Relaxed structures from a DFT study of gaseous RhCp(CO)(OH2); name: aqua(carbonyl)(cyclopentadienyl)rhodium

They can include metastable forms and fragments. An ion may have rearranged or come apart. Learned potentials proposed many of the starting structures.

The cation of RhCp(CO)(OH2) (6 C, 7 H, 2 O and 1 Rh atoms, charge +1, doublet), relaxed in ωB97X-D3(BJ):
16
pbc="F F F"
Rh -0.376 0.48 0.174
C 0.737 -0.254 -1.529
C 1.654 0.191 -0.494
C 1.503 -0.665 0.628
C 0.43 -1.564 0.329
C 0.023 -1.374 -1.034
H 0.65 0.174 -2.528
H 2.372 1.006 -0.59
H 2.044 -0.593 1.572
H 0.047 -2.334 1.001
H -0.746 -1.936 -1.564
C -0.611 2.324 -0.386
O -0.669 3.383 -0.776
O -2.006 0.436 1.581
H -2.351 -0.38 1.968
H -2.698 1.107 1.648

The anion of RhCp(CO)(OH2) (6 C, 7 H, 2 O and 1 Rh atoms, charge -1, doublet), relaxed in ωB97X-D3(BJ):
16
pbc="F F F"
Rh -0.655 0.724 -0.257
C -0.083 0.389 1.99
C 0.138 -0.846 1.3
C 1.162 -0.621 0.337
C 1.582 0.744 0.448
C 0.833 1.361 1.492
H -0.807 0.548 2.792
H -0.376 -1.79 1.485
H 1.56 -1.361 -0.358
H 2.362 1.22 -0.148
H 0.927 2.393 1.831
C -1.126 1.178 -1.939
O -1.412 1.443 -3.048
O -1.385 -2.203 -1.912
H -1.535 -1.708 -2.728
H -1.184 -1.469 -1.286

The neutral form of Rh(CO)(OH2) (1 C, 2 H, 2 O and 1 Rh atoms, doublet), relaxed in ωB97X-D3(BJ):
6
pbc="F F F"
Rh 0.423 0.003 -0.181
C 2.142 -0.478 -0.552
O 3.223 -0.778 -0.785
O -1.663 0.574 0.281
H -2.311 -0.091 0.026
H -1.814 0.77 1.211

The cation of Rh(CO)(OH2) (1 C, 2 H, 2 O and 1 Rh atoms, charge +1, triplet), relaxed in ωB97X-D3(BJ):
6
pbc="F F F"
Rh 0.398 -0.118 -0.109
C 2.217 -0.636 -0.597
O 3.261 -0.933 -0.879
O -1.609 0.461 0.429
H -2.331 -0.139 0.648
H -1.935 1.365 0.508

The anion of Rh(CO)(OH2) (1 C, 2 H, 2 O and 1 Rh atoms, charge -1, singlet), relaxed in ωB97X-D3(BJ):
6
pbc="F F F"
Rh 0.135 -0.122 -0.427
C 1.826 -0.512 -0.626
O 2.969 -0.768 -0.733
O -1.906 0.456 0.289
H -1.668 -0.266 0.91
H -1.356 1.212 0.587
